Trigonal VNb4 from first principles

This crystal was modelled from VMo4 (R-3m; itself a constructed crystal) by replacing Mo by Nb.

Our DFT code relaxed the cell in r2SCAN, with our DFT code's soft PAW datasets, plane waves to 500 eV, Gaussian smearing of 0.1 eV. A copy was also relaxed with PBEsol (our DFT code).

Computing times, on virtual CPUs of a shared Intel Xeon server
Method | k-points | One run
r2SCAN (our DFT code) | 10×10×10 | 95 s on 1 CPU
PBEsol (our DFT code) | 10×10×10 | 48 s on 1 CPU
r2SCAN-L (VASP) | 10×10×10 | not given
r2SCAN+SOC (our DFT code) | 10×10×10 | 3.2 min on 1 CPU
HSE06 (our DFT code) | 8×8×8 | 92 s on 4 CPUs
HSEsol+SOC (our DFT code) | 8×8×8 | 4.2 min on 16 CPUs
One run is the wall time to compute the 5-atom cell from scratch, at fixed geometry with those k-points, plus any analysis of its bands, orbitals and charges, which differs between methods.

The plasma energy is the unscreened one, from the bands' slopes on the Fermi surface, which was sampled on a fine grid of its own, and not on the k-mesh. It is not the plasmon's energy, which is shifted by transitions between bands. Among metals that have been measured, Drude fits to optical data mostly come within 10% of such values for simple and noble metals. They are up to about 40% lower for transition metals and their compounds, and lower still for strongly correlated ones. The mean over directions is a root mean square. The resistivity is only the part that phonons cause in a perfect, ordered crystal, by the Boltzmann equation with harmonic phonons and no thermal expansion. In tests, half of 74 compounds measured 1.1 to 2 times r2SCAN's value, or 1.2 to 2.1 times PBEsol's, in part from their defects. A quarter measured more, carbides often several times as much, and a few about a third less than was computed. With a mean free path under about 3 nm a real metal's resistivity begins to saturate. That is left out, and may be why PBEsol puts titanium's and vanadium's about 25% high. Vanadium's is 60% high in r2SCAN, which makes its coupling too strong. The mean over directions is the inverse of the mean conductivity, and is near a polycrystal's value.

Trigonal, R-3m (No. 166, hexagonal axes), with a = 4.584 Å, c = 14.118 Å
V 3a (0, 0, 0)
Nb 6c (0, 0, 0.1988), 6c (0, 0, 0.3970)

Formation energy (eV/atom): r2SCAN gives 0.042, PBEsol gives 0.041
Volume per atom (Å³): r2SCAN gives 17.13, PBEsol gives 16.66
Resistivity from phonons at 300 K (mean over directions), in μΩ cm: r2SCAN gives 38.9, PBEsol gives 29.9
Drude plasma energy (mean over directions), in eV: r2SCAN gives 6.94, PBEsol gives 7.31

It has no band gap in r2SCAN, and the states at the Fermi level are mainly Nb d and V d. It has none in HSE06 or HSEsol+SOC either.

At 0 K, r2SCAN finds no imaginary vibration in a supercell of 320 atoms. In r2SCAN it is unstable against its elements.